Relaxed crystal structures

CeYGa4 (P6/mmm), relaxed in r2SCAN:
{"group": "P6/mmm", "cell": {"a": 4.215, "c": 8.472}, "sites": [["Ce", "1a", 0, 0, 0], ["Y", "1b", 0, 0, 0.5], ["Ga", "4h", "1/3", "2/3", 0.2561]]}

CaCeGa4 (P6/mmm), relaxed in r2SCAN:
{"group": "P6/mmm", "cell": {"a": 4.261, "c": 8.742}, "sites": [["Ce", "1a", 0, 0, 0], ["Ca", "1b", 0, 0, 0.5], ["Ga", "4h", "1/3", "2/3", 0.2426]]}

SrCeGa4 (P6/mmm), relaxed in r2SCAN:
{"group": "P6/mmm", "cell": {"a": 4.3, "c": 9.089}, "sites": [["Ce", "1a", 0, 0, 0], ["Sr", "1b", 0, 0, 0.5], ["Ga", "4h", "1/3", "2/3", 0.2316]]}
